Relaxed structures from a DFT study of H on N's site at the threading mixed (a+c) dislocation in GaN (P63mc)

They can include metastable forms and reference structures, such as a clean host or a free molecule. Learned potentials proposed many of the starting structures, and made any amorphous part.

The defect in the dipole's cell (Ga336HN335), relaxed in r2SCAN:
672
Lattice="19.2073 -19.3712 2.4399 18.9034 19.3712 -3.2153 0 0 10.3674" pbc="T T T"
N 21.728 9.211 -1.763
N 17.014 11.966 -1.792
N 23.361 11.992 -1.776
N 20.209 11.974 -1.718
N 15.708 14.809 -1.667
N 18.833 14.756 -1.593
N 21.974 14.759 -1.602
Ga 28.039 7.455 -1.521
Ga 13.728 10.1 -1.484
Ga 26.458 10.166 -1.373
N 20.663 17.539 -1.388
N 17.498 17.568 -1.373
Ga 15.315 7.267 -1.346
Ga 26.612 4.717 -1.155
Ga 24.916 7.425 -1.211
Ga 16.924 10.098 -1.223
Ga 23.313 10.157 -1.169
Ga 15.401 12.924 -1.222
Ga 24.956 12.918 -1.172
Ga 18.558 7.341 -1.122
Ga 21.762 7.386 -1.083
Ga 20.136 10.125 -1.12
Ga 18.619 12.889 -1.07
Ga 21.804 12.905 -1.058
Ga 23.499 4.653 -0.962
Ga 20.328 4.612 -0.922
Ga 17.276 15.685 -0.91
Ga 20.425 15.672 -0.889
Ga 25.421 1.931 -0.751
Ga 28.567 2.071 -0.835
Ga 22.273 1.873 -0.67
Ga 19.115 18.453 -0.666
Ga 35.348 0.965 -0.595
Ga 32.214 1.205 -0.592
Ga 19.121 1.826 -0.643
N 32.549 4.753 -0.391
N 7.083 4.65 -0.266
Ga 12.845 0.543 -0.127
Ga 34.16 3.758 -0.114
N 10.36 4.582 -0.093
Ga 9.884 0.849 0.041
N 8.864 7.404 -0.046
Ga 3.579 0.925 0.075
Ga 6.74 0.92 0.056
N 10.532 10.206 0.132
Ga 16.773 -3.799 0.301
Ga 5.449 3.704 0.278
Ga 8.658 3.673 0.347
N 29.556 4.792 0.252
N 12.126 7.319 0.256
N 13.738 4.399 0.435
N 27.982 7.471 0.417
Ga 7.212 6.479 0.465
N 13.756 10.128 0.496
N 31.962 -4.638 0.584
Ga 11.931 3.58 0.576
N 15.343 7.263 0.627
N 26.413 10.185 0.571
N 12.202 -4.772 0.721
Ga 31.18 4.05 0.72
Ga 10.429 6.42 0.665
N 24.895 7.419 0.735
N 16.939 10.106 0.744
Ga 15.393 -6.59 0.822
N 26.592 4.69 0.786
N 18.573 7.324 0.841
N 20.131 10.13 0.837
N 23.29 10.167 0.781
N 15.413 12.941 0.758
N 24.909 12.95 0.776
N 10.648 -7.438 0.879
Ga 31.449 -6.382 0.92
N 17.122 4.499 0.931
Ga 29.606 6.605 0.868
N 21.763 7.375 0.87
Ga 12.088 9.2 0.917
N 18.605 12.911 0.892
N 21.773 12.929 0.895
N 20.353 4.581 1.037
N 23.511 4.629 0.988
N 33.53 -1.713 1.075
N 28.631 2.003 1.106
Ga 13.679 6.288 1.052
Ga 28.023 9.275 1.052
N 17.214 15.722 1.055
N 20.373 15.708 1.067
N 7.563 -7.386 1.239
Ga 13.842 -4.057 1.18
N 25.461 1.892 1.206
Ga 15.302 9.147 1.246
Ga 13.758 11.976 1.2
Ga 12.279 -6.582 1.329
N 9.236 -4.665 1.27
N 30.287 -0.558 1.313
N 32.228 1.303 1.33
N 15.993 1.646 1.343
N 19.147 1.783 1.316
N 22.304 1.841 1.287
Ga 26.503 6.533 1.295
Ga 24.888 9.249 1.341
N 19.07 18.494 1.288
Ga 33.307 -3.637 1.405
N 35.357 1.017 1.364
Ga 28.186 3.828 1.377
Ga 16.96 6.39 1.423
Ga 18.529 9.189 1.438
Ga 16.973 11.962 1.422
Ga 10.698 -9.239 1.493
N 6.185 -4.606 1.511
N 27.29 -0.805 1.469
Ga 23.371 6.483 1.509
Ga 21.73 9.223 1.469
Ga 20.186 11.97 1.509
Ga 23.359 11.991 1.459
Ga 15.572 14.769 1.537
N 11.2 -1.982 1.563
N 21.041 -0.959 1.622
N 24.184 -0.91 1.556
Ga 15.574 3.521 1.575
Ga 25.121 3.744 1.645
Ga 20.193 6.448 1.552
Ga 18.771 14.736 1.633
Ga 21.942 14.746 1.63
N 29.271 -3.504 1.716
N 8.068 -1.844 1.695
N 14.748 -1.363 1.694
N 17.875 -1.052 1.702
Ga 18.796 3.653 1.734
Ga 21.984 3.702 1.744
Ga 9.173 -6.502 1.781
N 4.917 -1.827 1.784
Ga 35.165 -0.875 1.8
N 12.824 0.576 1.803
N 34.137 3.845 1.82
Ga 17.465 17.532 1.85
Ga 20.631 17.516 1.839
Ga 10.837 -3.819 1.85
N 22.97 -3.706 1.888
N 26.132 -3.659 1.881
Ga 32.106 -0.661 1.852
Ga 27.114 1.053 1.913
N 19.837 -3.748 1.988
N 3.605 0.949 2.03
N 6.764 0.948 2.011
N 9.898 0.89 1.993
Ga 20.78 0.915 2.045
Ga 23.937 0.96 1.987
Ga 30.324 1.375 1.954
N 23.071 -14.72 2.135
N 24.797 -6.46 2.123
Ga 7.784 -3.703 2.145
Ga 28.957 -1.698 2.095
Ga 17.648 0.836 2.087
Ga 33.835 1.988 2.147
N 19.897 -14.725 2.201
N 23.262 -9.227 2.245
N 21.605 -6.491 2.158
N 16.751 -3.882 2.236
Ga 14.645 0.583 2.243
N 5.474 3.727 2.236
N 21.626 -11.983 2.268
N 24.828 -11.962 2.255
N 20.084 -9.254 2.345
N 26.486 -9.189 2.314
N 28.054 -6.395 2.284
Ga 4.665 -3.687 2.28
Ga 22.67 -1.835 2.326
Ga 25.822 -1.779 2.262
N 8.688 3.709 2.31
N 16.77 -14.674 2.386
N 18.466 -11.98 2.427
N 18.461 -6.543 2.352
Ga 19.522 -1.882 2.409
Ga 12.871 -1.391 2.402
Ga 9.71 -0.995 2.392
N 7.234 6.498 2.425
Ga 16.372 -2.035 2.518
Ga 3.371 -0.917 2.519
Ga 6.535 -0.922 2.469
N 11.96 3.607 2.532
N 31.074 3.778 2.539
Ga 19.62 -18.452 2.557
N 16.931 -9.265 2.607
Ga 21.45 -4.625 2.65
Ga 24.602 -4.582 2.594
Ga 27.884 -4.458 2.588
N 10.464 6.442 2.632
Ga 21.479 -15.682 2.739
N 15.328 -11.95 2.743
Ga 11.561 1.71 2.723
Ga 8.389 1.828 2.739
Ga 5.22 1.859 2.73
Ga 18.336 -15.682 2.85
Ga 23.225 -7.37 2.812
N 15.335 -6.564 2.76
Ga 18.365 -4.688 2.835
Ga 2.054 1.85 2.757
N 29.544 6.552 2.803
Ga 20.061 -12.922 2.942
Ga 23.224 -12.902 2.857
Ga 21.692 -10.154 2.927
Ga 24.874 -10.115 2.904
Ga 20.077 -7.416 2.929
Ga 26.437 -7.307 2.863
N 31.408 -6.418 2.882
Ga 32.683 4.695 2.853
N 12.116 9.21 2.891
Ga 28.086 -10.103 3.049
N 13.786 -9.245 3.002
N 13.722 -3.779 2.998
Ga 7.103 4.625 2.956
N 13.734 6.304 3.03
N 27.973 9.248 2.992
Ga 18.547 -10.172 3.108
Ga 10.361 4.543 3.12
Ga 16.933 -12.9 3.174
N 12.203 -11.901 3.187
Ga 16.961 -7.447 3.22
Ga 29.683 -7.282 3.191
N 26.451 6.488 3.239
Ga 8.85 7.395 3.171
N 15.316 9.175 3.215
N 13.719 12.092 3.162
N 12.216 -6.527 3.268
Ga 15.309 -4.726 3.318
N 28.1 3.735 3.316
N 24.86 9.232 3.287
Ga 15.41 -10.152 3.437
N 10.641 -9.208 3.433
N 33.249 -3.573 3.382
N 16.982 6.381 3.388
N 18.538 9.193 3.398
N 21.723 9.214 3.421
Ga 10.483 10.212 3.353
N 16.977 11.993 3.391
N 23.355 11.994 3.408
N 15.532 3.525 3.521
Ga 29.685 4.757 3.472
N 20.184 6.427 3.508
N 23.34 6.451 3.458
Ga 12.081 7.311 3.466
N 20.194 11.98 3.466
N 15.54 14.837 3.51
Ga 13.824 -12.819 3.58
Ga 31.648 -4.621 3.56
N 25.063 3.691 3.59
N 18.781 14.76 3.593
N 21.956 14.76 3.583
Ga 13.838 -7.449 3.662
N 9.112 -6.461 3.724
N 18.76 3.624 3.692
N 21.939 3.661 3.698
Ga 13.763 4.426 3.666
Ga 28.039 7.456 3.66
Ga 13.683 10.171 3.709
N 10.739 -3.736 3.785
N 35.13 -0.836 3.753
N 32.11 -0.629 3.78
Ga 15.301 7.293 3.838
Ga 26.456 10.167 3.81
N 20.656 17.538 3.795
N 17.486 17.57 3.809
Ga 12.268 -10.111 3.86
N 23.883 0.911 3.944
N 27.071 1.004 3.874
N 30.274 1.276 3.898
Ga 12.351 -4.727 3.968
N 17.603 0.793 4.037
N 20.73 0.867 3.999
Ga 26.617 4.715 4.024
Ga 24.915 7.425 3.972
Ga 16.909 10.114 3.963
Ga 23.31 10.158 4.015
Ga 15.363 12.938 3.988
Ga 24.952 12.918 4.012
Ga 10.714 -7.417 4.124
N 7.714 -3.653 4.09
N 28.888 -1.749 4.065
N 33.816 2.06 4.101
Ga 17.078 4.556 4.143
Ga 18.553 7.348 4.062
Ga 21.761 7.388 4.101
Ga 20.13 10.129 4.065
Ga 18.602 12.891 4.12
Ga 21.797 12.905 4.127
N 4.607 -3.646 4.23
N 25.77 -1.829 4.219
N 14.608 0.553 4.175
Ga 23.502 4.652 4.221
N 22.62 -1.885 4.279
Ga 33.49 -1.77 4.295
N 12.818 -1.321 4.337
Ga 28.611 2.067 4.344
Ga 20.328 4.614 4.261
Ga 17.229 15.697 4.28
Ga 20.403 15.673 4.296
N 19.472 -1.937 4.363
N 6.476 -0.875 4.424
N 9.651 -0.943 4.351
Ga 25.437 1.926 4.431
N 19.641 -18.419 4.512
Ga 7.587 -7.385 4.48
Ga 9.264 -4.689 4.515
N 16.37 -2.115 4.468
N 3.318 -0.875 4.473
Ga 32.166 1.205 4.547
Ga 19.122 1.829 4.54
Ga 22.279 1.873 4.513
Ga 19.111 18.451 4.52
N 21.401 -4.667 4.6
N 24.578 -4.62 4.551
N 27.855 -4.511 4.618
Ga 30.319 -0.626 4.551
Ga 35.336 0.953 4.577
Ga 15.973 1.723 4.565
N 21.498 -15.658 4.692
Ga 6.174 -4.62 4.748
Ga 27.303 -0.787 4.682
N 11.499 1.793 4.68
N 2.004 1.89 4.711
N 5.176 1.899 4.685
N 8.349 1.876 4.696
N 18.342 -15.65 4.799
N 23.234 -12.886 4.811
N 23.201 -7.387 4.768
N 26.435 -7.325 4.83
N 18.288 -4.745 4.778
Ga 11.149 -2.069 4.798
Ga 21.022 -0.919 4.848
Ga 24.171 -0.876 4.783
N 32.607 4.814 4.787
N 20.054 -12.906 4.892
N 21.677 -10.153 4.878
N 24.879 -10.112 4.863
N 20.03 -7.436 4.876
Ga 8.036 -1.877 4.922
Ga 14.723 -1.28 4.932
Ga 17.859 -0.99 4.924
N 7.085 4.653 4.918
N 28.108 -10.103 5.016
Ga 4.887 -1.848 5.013
N 16.907 -12.875 5.115
N 18.512 -10.171 5.053
Ga 22.962 -3.671 5.111
Ga 26.146 -3.617 5.067
Ga 29.395 -3.419 5.082
Ga 12.845 0.544 5.057
Ga 34.168 3.757 5.064
N 10.36 4.586 5.091
N 8.867 7.414 5.14
N 16.892 -7.476 5.162
N 29.699 -7.289 5.161
Ga 19.831 -3.707 5.221
Ga 9.884 0.849 5.225
Ga 6.739 0.92 5.24
Ga 18.096 -17.514 5.267
N 15.189 -4.816 5.254
Ga 3.578 0.925 5.259
N 10.535 10.239 5.328
Ga 19.953 -14.759 5.435
Ga 23.109 -14.745 5.364
N 15.358 -10.162 5.377
Ga 21.607 -6.462 5.389
Ga 24.782 -6.424 5.351
N 31.084 -4.373 5.37
N 29.533 4.831 5.415
N 12.125 7.329 5.44
N 13.768 -12.838 5.517
Ga 21.659 -11.991 5.501
Ga 24.84 -11.967 5.481
Ga 23.27 -9.212 5.474
Ga 26.474 -9.174 5.53
Ga 28.019 -6.348 5.473
Ga 16.776 -3.797 5.483
Ga 5.45 3.705 5.462
Ga 8.659 3.675 5.53
Ga 16.855 -14.721 5.628
Ga 20.114 -9.242 5.581
N 13.764 -7.482 5.601
Ga 18.485 -6.511 5.592
N 13.735 4.405 5.617
Ga 7.215 6.484 5.649
N 27.974 7.485 5.6
Ga 18.524 -11.994 5.666
N 13.744 10.17 5.671
N 12.206 -10.137 5.799
Ga 16.984 -9.269 5.848
Ga 11.931 3.582 5.759
Ga 31.195 4.195 5.821
Ga 10.431 6.425 5.848
N 15.337 7.276 5.807
N 26.409 10.19 5.754
N 12.202 -4.771 5.905
N 24.892 7.421 5.918
N 16.936 10.116 5.926
N 15.416 12.967 5.948
Ga 15.406 -11.972 5.981
Ga 15.395 -6.587 6.005
N 26.588 4.697 5.966
Ga 29.599 6.634 6.049
N 18.571 7.327 6.023
N 20.129 10.132 6.021
N 23.288 10.168 5.964
N 24.907 12.951 5.96
N 10.647 -7.436 6.063
Ga 31.24 -6.253 6.054
N 17.121 4.503 6.112
N 21.762 7.376 6.054
Ga 12.094 9.216 6.1
N 18.603 12.914 6.077
N 21.772 12.93 6.079
Ga 13.846 -9.27 6.245
N 20.353 4.582 6.22
N 23.512 4.63 6.171
Ga 13.678 6.294 6.235
Ga 28.02 9.286 6.237
N 17.205 15.729 6.227
N 20.37 15.71 6.248
N 33.526 -1.643 6.253
N 28.703 2.016 6.307
Ga 12.276 -11.931 6.428
N 7.56 -7.385 6.423
Ga 13.842 -4.056 6.362
N 30.395 -1.122 6.373
N 25.478 1.897 6.387
Ga 15.293 9.166 6.423
Ga 13.722 12.057 6.358
Ga 12.279 -6.581 6.512
N 9.233 -4.664 6.454
N 35.356 1.021 6.538
N 32.168 1.26 6.507
N 15.994 1.647 6.526
N 19.149 1.785 6.498
N 22.311 1.842 6.47
Ga 28.184 3.847 6.545
Ga 26.501 6.539 6.479
Ga 24.886 9.252 6.524
N 19.07 18.496 6.473
N 27.285 -0.795 6.633
Ga 16.957 6.395 6.605
Ga 18.526 9.193 6.621
Ga 16.967 11.97 6.612
Ga 23.358 11.992 6.643
Ga 10.696 -9.237 6.675
N 6.178 -4.606 6.695
Ga 33.312 -3.476 6.702
N 11.2 -1.982 6.747
N 24.185 -0.906 6.737
Ga 20.192 6.449 6.735
Ga 23.37 6.484 6.692
Ga 21.728 9.224 6.652
Ga 20.184 11.972 6.694
N 21.041 -0.956 6.804
Ga 15.577 3.522 6.76
Ga 25.121 3.748 6.827
Ga 18.764 14.742 6.818
Ga 21.94 14.747 6.813
Ga 15.547 14.784 6.753
N 8.066 -1.845 6.878
N 14.749 -1.362 6.877
N 17.877 -1.051 6.885
Ga 18.796 3.655 6.917
Ga 21.984 3.704 6.927
Ga 9.171 -6.501 6.965
Ga 10.835 -3.819 7.034
N 26.109 -3.65 7.034
H 28.796 -3.414 7.008
N 4.913 -1.827 6.967
Ga 35.174 -0.853 6.992
N 12.824 0.575 6.986
N 34.121 3.82 7.001
Ga 17.463 17.532 7.036
Ga 20.63 17.516 7.023
N 22.966 -3.7 7.067
Ga 32.041 -0.652 7.073
Ga 27.142 1.081 7.088
N 18.044 -17.467 7.222
N 19.838 -3.745 7.17
N 3.602 0.948 7.214
N 6.763 0.947 7.194
N 9.897 0.889 7.176
Ga 20.782 0.917 7.228
Ga 23.945 0.966 7.17
N 23.072 -14.719 7.319
N 21.608 -6.488 7.342
N 24.802 -6.453 7.312
Ga 7.78 -3.703 7.329
Ga 28.904 -1.536 7.348
Ga 17.649 0.837 7.27
Ga 30.474 1.872 7.281
Ga 33.827 1.958 7.312
N 19.899 -14.726 7.385
N 24.83 -11.959 7.439
N 23.265 -9.225 7.429
N 28.062 -6.364 7.442
N 16.753 -3.88 7.419
Ga 25.805 -1.766 7.448
Ga 14.646 0.583 7.426
N 5.473 3.727 7.419
N 21.628 -11.982 7.452
N 20.088 -9.252 7.529
N 26.492 -9.183 7.494
N 18.465 -6.539 7.535
Ga 4.655 -3.687 7.463
Ga 22.666 -1.829 7.509
N 8.687 3.707 7.493
N 16.778 -14.673 7.572
N 18.472 -11.977 7.611
Ga 19.522 -1.879 7.592
Ga 12.871 -1.391 7.585
Ga 9.709 -0.996 7.576
N 31.041 3.777 7.636
N 7.236 6.499 7.609
Ga 19.617 -18.453 7.739
Ga 16.373 -2.034 7.702
Ga 3.368 -0.918 7.703
Ga 6.533 -0.923 7.653
N 11.96 3.603 7.716
N 16.939 -9.257 7.79
Ga 21.446 -4.623 7.834
Ga 24.574 -4.577 7.782
N 10.464 6.436 7.814
Ga 21.48 -15.682 7.922
N 15.348 -11.928 7.924
N 15.337 -6.561 7.943
Ga 27.667 -4.529 7.854
Ga 11.561 1.708 7.906
Ga 2.052 1.849 7.941
Ga 8.388 1.827 7.923
Ga 5.219 1.858 7.914
Ga 18.339 -15.686 8.032
Ga 23.226 -12.901 8.041
Ga 23.226 -7.37 7.998
N 31.405 -6.249 8.029
Ga 18.366 -4.685 8.019
Ga 32.683 4.658 8.048
N 29.546 6.542 7.987
Ga 20.063 -12.923 8.126
Ga 21.695 -10.153 8.111
Ga 24.878 -10.113 8.088
Ga 20.079 -7.414 8.113
Ga 26.443 -7.314 8.052
Ga 7.103 4.625 8.139
N 12.127 9.19 8.073
Ga 28.096 -10.089 8.238
N 13.79 -9.239 8.185
N 13.723 -3.776 8.18
N 13.738 6.293 8.214
N 27.976 9.246 8.177
Ga 18.55 -10.17 8.292
Ga 10.36 4.54 8.302
N 13.826 11.944 8.328
Ga 16.939 -12.898 8.356
N 12.21 -11.891 8.372
Ga 16.965 -7.441 8.405
Ga 29.749 -7.223 8.384
N 26.451 6.489 8.422
Ga 8.854 7.395 8.353
N 15.351 9.126 8.394
N 12.217 -6.525 8.452
Ga 15.31 -4.723 8.501
N 28.095 3.744 8.489
N 24.863 9.232 8.47
Ga 10.505 10.217 8.526
Ga 15.42 -10.138 8.621
N 10.64 -9.204 8.616
N 33.227 -3.518 8.597
N 16.993 6.365 8.57
N 23.341 6.451 8.641
Ga 12.081 7.298 8.648
N 18.551 9.181 8.581
N 15.534 3.52 8.706
Ga 29.671 4.766 8.689
N 20.188 6.423 8.691
Ga 13.851 -12.775 8.769
Ga 13.841 -7.443 8.845
N 25.058 3.695 8.773
Ga 13.762 4.418 8.848
N 9.112 -6.46 8.908
N 35.135 -0.815 8.942
N 18.763 3.619 8.876
N 21.938 3.66 8.881
Ga 12.27 -10.1 9.042
N 10.739 -3.735 8.968
N 32.086 -0.605 9.004
N 27.043 1.012 9.04
Ga 31.467 -4.36 9.131
N 23.874 0.911 9.125
N 30.29 1.358 9.11
Ga 12.352 -4.724 9.151
N 28.852 -1.663 9.24
N 17.601 0.791 9.22
N 20.727 0.865 9.181
Ga 10.714 -7.413 9.308
N 7.714 -3.653 9.274
N 33.832 2.063 9.264
Ga 17.083 4.548 9.328
N 4.605 -3.645 9.413
N 25.751 -1.829 9.399
N 14.607 0.552 9.359
N 19.467 -1.939 9.546
N 22.609 -1.886 9.462
Ga 33.495 -1.742 9.491
N 12.817 -1.321 9.52
N 9.65 -0.943 9.535
N 6.476 -0.875 9.607
N 19.636 -18.421 9.696
Ga 7.586 -7.382 9.664
Ga 9.264 -4.688 9.699
N 24.55 -4.618 9.736
N 16.368 -2.116 9.651
N 3.318 -0.875 9.657
Ga 15.973 1.72 9.749
N 21.39 -4.67 9.783
N 27.72 -4.548 9.762
Ga 30.289 -0.557 9.758
N 21.495 -15.659 9.876
Ga 6.173 -4.619 9.931
Ga 27.262 -0.767 9.898
N 11.498 1.792 9.863
N 2.005 1.891 9.894
N 5.176 1.899 9.868
N 8.349 1.875 9.879
N 18.338 -15.65 9.982
N 23.233 -12.887 9.995
N 24.881 -10.114 10.046
N 23.203 -7.39 9.952
N 26.449 -7.335 10.015
N 18.282 -4.749 9.962
Ga 11.148 -2.068 9.981
Ga 21.016 -0.92 10.034
Ga 24.157 -0.875 9.971
N 20.051 -12.907 10.075
N 21.677 -10.154 10.062
N 20.028 -7.439 10.06
Ga 29.36 -3.51 10.131
Ga 8.036 -1.877 10.105
Ga 14.721 -1.281 10.116
Ga 17.856 -0.991 10.109
N 18.508 -10.175 10.237
N 28.119 -10.096 10.203
Ga 4.886 -1.848 10.196
N 16.898 -12.885 10.299
N 16.89 -7.482 10.347
Ga 22.945 -3.672 10.303
Ga 26.105 -3.612 10.3
N 29.767 -7.253 10.358
N 15.187 -4.818 10.438
Ga 19.824 -3.709 10.406
Ga 18.096 -17.512 10.452
Ga 23.107 -14.746 10.548
Ga 24.788 -6.425 10.532
Ga 19.95 -14.76 10.619
N 15.352 -10.176 10.563
Ga 21.607 -6.464 10.573
N 13.754 -12.872 10.709
Ga 21.657 -11.992 10.685
Ga 24.839 -11.968 10.665
Ga 23.271 -9.214 10.658
Ga 26.477 -9.178 10.719
Ga 28.036 -6.355 10.682
Ga 16.844 -14.733 10.81
Ga 18.518 -12 10.85
Ga 20.111 -9.246 10.765
N 13.763 -7.485 10.785
Ga 18.483 -6.515 10.777
N 12.206 -10.142 10.981
Ga 16.98 -9.276 11.033
Ga 15.397 -11.987 11.171
Ga 13.845 -9.273 11.43
Ga 12.275 -11.934 11.617
N 18.051 -17.462 12.406
